Relaxed structures from a DFT study of AlMe3 adsorbed on bare α-MoO3(010)

They can include metastable forms and reference structures, such as a clean host or a free molecule. Learned potentials proposed many of the starting structures, and made any amorphous part.

A slab (AlC3H9Mo18O54), relaxed in r2SCAN+rVV10 with the first 27 atoms held:
85
Lattice="11.0355 0 0 0 11.7096 0 0 0 27" pbc="T T F"
O 2.753 3.767 5
O 6.432 3.767 5
O 10.111 3.767 5
O 2.753 7.671 5
O 6.432 7.671 5
O 10.111 7.671 5
O 2.753 11.574 5
O 6.432 11.574 5
O 10.111 11.574 5
Mo 2.754 3.602 6.657
Mo 6.432 3.602 6.657
Mo 10.111 3.602 6.657
Mo 2.754 7.505 6.657
Mo 6.432 7.505 6.657
Mo 10.111 7.505 6.657
Mo 2.754 11.409 6.657
Mo 6.432 11.409 6.657
Mo 10.111 11.409 6.657
O 2.754 1.868 6.876
O 6.432 1.868 6.876
O 10.111 1.868 6.876
O 2.754 5.771 6.876
O 6.432 5.771 6.876
O 10.111 5.771 6.876
O 2.754 9.674 6.876
O 6.432 9.674 6.876
O 10.111 9.674 6.876
O 0.915 0.005 7.233
O 0.915 3.896 7.193
O 4.592 3.899 7.191
O 8.272 3.899 7.189
O 0.913 7.805 7.192
O 4.593 7.804 7.188
O 8.273 7.804 7.195
O 4.588 11.704 7.187
O 8.275 11.701 7.183
O 2.751 3.899 9.025
O 6.431 3.894 9.028
O 10.116 3.897 9.026
O 2.758 7.803 9.018
O 6.43 7.804 9.022
O 10.111 7.803 9.044
O 2.752 11.696 9.029
O 6.432 11.708 9.025
O 10.109 11.697 9.019
O 4.585 2.023 9.338
O 8.278 2.025 9.318
O 0.916 5.934 9.33
O 4.593 5.925 9.347
O 8.271 5.92 9.342
O 4.592 9.835 9.345
O 0.918 2.019 9.358
O 0.916 9.825 9.35
O 8.272 9.834 9.375
Mo 0.913 0.285 9.51
Mo 4.597 0.285 9.571
Mo 8.268 0.289 9.572
Mo 0.916 4.201 9.562
Mo 4.593 4.188 9.567
Mo 8.272 4.183 9.565
Mo 0.92 8.088 9.569
Mo 4.594 8.096 9.566
Mo 8.269 8.09 9.574
O 0.873 0.088 11.22
O 4.608 0.134 11.229
O 8.255 0.168 11.232
O 0.92 4.047 11.221
O 4.59 4.022 11.225
O 8.273 4.016 11.223
O 0.958 7.915 11.225
O 4.59 7.936 11.224
O 8.238 7.902 11.228
H 9.955 9.834 11.957
H 10.045 1.903 12.991
C 10.264 10.036 12.985
H 2.724 10.141 13.115
Al 0.535 11.531 13.073
H 0.651 2.391 13.439
H 10.677 9.113 13.398
H 3.067 0.128 13.543
H 9.364 10.306 13.545
C 10.927 1.618 13.573
C 2.366 11.012 13.668
H 10.633 1.618 14.627
H 2.305 10.752 14.728

A slab (AlC3H9Mo18O54), relaxed in r2SCAN+rVV10 with the first 27 atoms held:
85
Lattice="11.0355 0 0 0 11.7096 0 0 0 27" pbc="T T F"
O 2.753 3.767 5
O 6.432 3.767 5
O 10.111 3.767 5
O 2.753 7.671 5
O 6.432 7.671 5
O 10.111 7.671 5
O 2.753 11.574 5
O 6.432 11.574 5
O 10.111 11.574 5
Mo 2.754 3.602 6.657
Mo 6.432 3.602 6.657
Mo 10.111 3.602 6.657
Mo 2.754 7.505 6.657
Mo 6.432 7.505 6.657
Mo 10.111 7.505 6.657
Mo 2.754 11.409 6.657
Mo 6.432 11.409 6.657
Mo 10.111 11.409 6.657
O 2.754 1.868 6.876
O 6.432 1.868 6.876
O 10.111 1.868 6.876
O 2.754 5.771 6.876
O 6.432 5.771 6.876
O 10.111 5.771 6.876
O 2.754 9.674 6.876
O 6.432 9.674 6.876
O 10.111 9.674 6.876
O 0.913 3.902 7.193
O 4.593 3.901 7.188
O 8.273 3.902 7.195
O 0.915 7.809 7.236
O 4.588 7.8 7.185
O 8.276 7.797 7.183
O 0.915 11.703 7.193
O 4.592 11.707 7.19
O 8.272 11.707 7.189
O 2.758 3.9 9.02
O 6.43 3.901 9.021
O 10.11 3.9 9.043
O 2.754 7.793 9.027
O 6.432 7.806 9.021
O 10.11 7.793 9.026
O 2.751 11.706 9.025
O 6.431 11.701 9.027
O 10.116 11.704 9.023
O 0.916 2.03 9.332
O 4.593 2.022 9.347
O 8.271 2.017 9.341
O 4.592 5.933 9.35
O 4.585 9.831 9.331
O 8.279 9.832 9.313
O 0.916 5.921 9.358
O 8.271 5.932 9.378
O 0.917 9.826 9.351
Mo 0.915 8.093 9.508
Mo 0.914 0.297 9.561
Mo 4.593 0.285 9.566
Mo 8.272 0.28 9.563
Mo 0.919 4.184 9.571
Mo 4.594 4.194 9.567
Mo 8.268 4.187 9.574
Mo 4.598 8.094 9.569
Mo 8.267 8.097 9.571
O 0.914 0.135 11.22
O 4.591 0.117 11.223
O 8.275 0.112 11.22
O 0.951 4.002 11.227
O 4.594 4.029 11.225
O 8.237 3.998 11.227
O 0.897 7.896 11.219
O 4.617 7.95 11.227
O 8.246 7.983 11.231
H 9.976 5.934 11.865
H 2.688 5.83 12.65
C 10.233 6.136 12.907
Al 0.69 7.45 13.058
H 10.504 5.186 13.373
H 9.341 6.537 13.395
C 2.465 6.601 13.392
H 3.262 7.345 13.397
H 10.472 9.674 13.417
H 1.162 9.915 13.709
C 0.333 9.217 13.847
H 2.414 6.122 14.374
H 0.16 9.122 14.923

A slab (AlC3H9Mo18O54), relaxed in r2SCAN+rVV10 with the first 27 atoms held:
85
Lattice="11.0355 0 0 0 11.7096 0 0 0 27" pbc="T T F"
O 2.753 3.767 5
O 6.432 3.767 5
O 10.111 3.767 5
O 2.753 7.671 5
O 6.432 7.671 5
O 10.111 7.671 5
O 2.753 11.574 5
O 6.432 11.574 5
O 10.111 11.574 5
Mo 2.754 3.602 6.657
Mo 6.432 3.602 6.657
Mo 10.111 3.602 6.657
Mo 2.754 7.505 6.657
Mo 6.432 7.505 6.657
Mo 10.111 7.505 6.657
Mo 2.754 11.409 6.657
Mo 6.432 11.409 6.657
Mo 10.111 11.409 6.657
O 2.754 1.868 6.876
O 6.432 1.868 6.876
O 10.111 1.868 6.876
O 2.754 5.771 6.876
O 6.432 5.771 6.876
O 10.111 5.771 6.876
O 2.754 9.674 6.876
O 6.432 9.674 6.876
O 10.111 9.674 6.876
O 0.914 0.004 7.231
O 0.915 3.896 7.193
O 4.592 3.898 7.192
O 8.271 3.898 7.19
O 0.915 7.807 7.192
O 4.592 7.804 7.192
O 8.271 7.803 7.19
O 4.59 11.704 7.185
O 8.277 11.704 7.187
O 6.434 -0.001 9.02
O 2.75 3.897 9.034
O 6.433 3.896 9.029
O 10.112 3.898 9.018
O 2.753 7.803 9.034
O 6.432 7.802 9.028
O 10.107 7.805 9.019
O 2.755 11.699 9.018
O 10.114 11.697 9.032
O 4.588 2.024 9.343
O 8.278 2.023 9.341
O 0.914 5.935 9.318
O 4.591 5.925 9.347
O 8.273 5.925 9.346
O 4.592 9.832 9.349
O 8.271 9.834 9.345
O 0.914 2.019 9.355
O 0.915 9.829 9.364
Mo 0.916 0.286 9.515
Mo 4.598 0.284 9.568
Mo 8.268 0.285 9.571
Mo 0.911 4.203 9.559
Mo 4.593 4.187 9.572
Mo 8.271 4.187 9.566
Mo 0.911 8.089 9.566
Mo 4.592 8.093 9.572
Mo 8.27 8.095 9.566
O 0.961 0.111 11.229
O 4.619 0.127 11.226
O 8.256 0.13 11.229
O 4.605 4.029 11.23
O 8.279 4.022 11.224
O 0.884 4.06 11.218
O 0.887 7.898 11.221
O 4.602 7.931 11.229
O 8.276 7.935 11.224
H 2.966 2.005 12.359
H 3.105 10.017 12.471
Al 1.348 0.107 13.09
C 2.33 1.823 13.23
H 1.659 2.675 13.349
H 1.72 9.249 13.267
C 2.365 10.129 13.269
H 9.981 0.988 13.509
H 9.987 10.916 13.509
C 10.53 0.098 13.824
H 2.988 1.776 14.105
H 2.914 10.148 14.215
H 10.609 0.098 14.915

A slab (AlC3H9Mo18O54), relaxed in r2SCAN+rVV10 with the first 27 atoms held:
85
Lattice="11.0355 0 0 0 11.7096 0 0 0 27" pbc="T T F"
O 2.753 3.767 5
O 6.432 3.767 5
O 10.111 3.767 5
O 2.753 7.671 5
O 6.432 7.671 5
O 10.111 7.671 5
O 2.753 11.574 5
O 6.432 11.574 5
O 10.111 11.574 5
Mo 2.754 3.602 6.657
Mo 6.432 3.602 6.657
Mo 10.111 3.602 6.657
Mo 2.754 7.505 6.657
Mo 6.432 7.505 6.657
Mo 10.111 7.505 6.657
Mo 2.754 11.409 6.657
Mo 6.432 11.409 6.657
Mo 10.111 11.409 6.657
O 2.754 1.868 6.876
O 6.432 1.868 6.876
O 10.111 1.868 6.876
O 2.754 5.771 6.876
O 6.432 5.771 6.876
O 10.111 5.771 6.876
O 2.754 9.674 6.876
O 6.432 9.674 6.876
O 10.111 9.674 6.876
O 0.915 0.004 7.229
O 0.914 3.896 7.195
O 4.593 3.899 7.19
O 8.273 3.897 7.192
O 0.914 7.806 7.192
O 4.593 7.803 7.191
O 8.272 7.803 7.191
O 4.588 11.704 7.187
O 8.274 11.704 7.185
O 6.432 -0.001 9.021
O 2.752 3.897 9.018
O 6.431 3.896 9.027
O 10.114 3.897 9.04
O 2.756 7.805 9.021
O 6.432 7.802 9.029
O 10.112 7.803 9.032
O 2.752 11.696 9.032
O 10.109 11.699 9.015
O 4.587 2.022 9.341
O 0.914 5.935 9.323
O 4.592 5.925 9.347
O 8.274 5.927 9.343
O 4.594 9.834 9.345
O 8.273 9.831 9.341
O 0.914 2.017 9.354
O 8.277 2.023 9.352
O 0.914 9.829 9.359
Mo 0.913 0.284 9.514
Mo 4.597 0.284 9.571
Mo 8.267 0.282 9.568
Mo 0.919 4.203 9.561
Mo 4.593 4.186 9.566
Mo 8.27 4.189 9.573
Mo 0.917 8.09 9.567
Mo 4.594 8.094 9.567
Mo 8.273 8.092 9.57
O 0.864 0.111 11.227
O 4.608 0.129 11.229
O 8.25 0.112 11.224
O 4.586 4.021 11.224
O 8.25 4.039 11.231
O 0.953 4.055 11.22
O 0.936 7.905 11.222
O 4.588 7.934 11.225
O 8.266 7.936 11.228
H 9.994 2.1 12.095
H 9.787 10.028 12.679
Al 0.459 0.214 13.085
C 10.387 1.862 13.088
H 0.264 9.344 13.302
H 2.792 1.297 13.399
H 10.946 2.731 13.439
C 10.609 10.185 13.384
H 2.914 11.237 13.575
H 9.526 1.709 13.745
C 2.309 0.406 13.805
H 10.178 10.17 14.39
H 2.232 0.511 14.89

A slab (AlC3H9Mo18O54), relaxed in r2SCAN+rVV10 with the first 27 atoms held:
85
Lattice="11.0355 0 0 0 11.7096 0 0 0 27" pbc="T T F"
O 2.753 3.767 5
O 6.432 3.767 5
O 10.111 3.767 5
O 2.753 7.671 5
O 6.432 7.671 5
O 10.111 7.671 5
O 2.753 11.574 5
O 6.432 11.574 5
O 10.111 11.574 5
Mo 2.754 3.602 6.657
Mo 6.432 3.602 6.657
Mo 10.111 3.602 6.657
Mo 2.754 7.505 6.657
Mo 6.432 7.505 6.657
Mo 10.111 7.505 6.657
Mo 2.754 11.409 6.657
Mo 6.432 11.409 6.657
Mo 10.111 11.409 6.657
O 2.754 1.868 6.876
O 6.432 1.868 6.876
O 10.111 1.868 6.876
O 2.754 5.771 6.876
O 6.432 5.771 6.876
O 10.111 5.771 6.876
O 2.754 9.674 6.876
O 6.432 9.674 6.876
O 10.111 9.674 6.876
O 0.918 3.884 7.2
O 4.59 3.875 7.208
O 8.271 3.89 7.178
O 0.917 7.802 7.181
O 4.592 7.794 7.192
O 8.271 7.803 7.179
O 0.913 11.708 7.244
O 8.27 11.692 7.182
O 4.594 11.697 7.252
O 2.738 0.008 8.899
O 10.134 0.008 9.04
O 2.738 3.915 9.007
O 6.438 3.911 9.02
O 10.121 3.909 9.004
O 6.45 7.845 9.03
O 10.113 7.836 9.011
O 2.738 7.857 9.015
O 6.428 0.012 9.064
O 8.293 1.999 9.343
O 0.892 1.947 9.411
O 4.597 1.91 9.425
O 0.901 5.927 9.399
O 4.598 5.889 9.414
O 8.287 5.907 9.368
O 0.891 9.843 9.366
O 4.604 9.822 9.366
O 8.292 9.846 9.374
Mo 4.578 0.098 9.484
Mo 0.93 0.188 9.469
Mo 8.27 0.235 9.594
Mo 4.591 4.077 9.576
Mo 8.271 4.144 9.571
Mo 0.913 4.161 9.56
Mo 0.921 8.042 9.582
Mo 4.589 7.951 9.595
Mo 8.273 8.064 9.577
O 1.324 0.032 11.229
O 4.548 3.923 11.242
O 0.95 3.962 11.224
O 8.264 3.992 11.234
O 8.268 7.926 11.24
O 4.169 11.688 11.24
O 8.267 0.14 11.261
O 4.532 7.931 11.26
O 0.978 7.957 11.25
H 2.996 1.944 12.084
Al 2.738 11.513 12.247
C 2.851 2.038 13.173
H 2.317 2.987 13.241
H 2.792 9.283 13.354
H 2.115 1.321 13.584
H 4.813 2.821 13.554
C 2.717 10.306 13.733
H 4.711 1.089 13.825
C 4.169 2.031 13.933
H 1.788 10.376 14.303
H 3.553 10.463 14.417
H 3.998 2.196 14.996
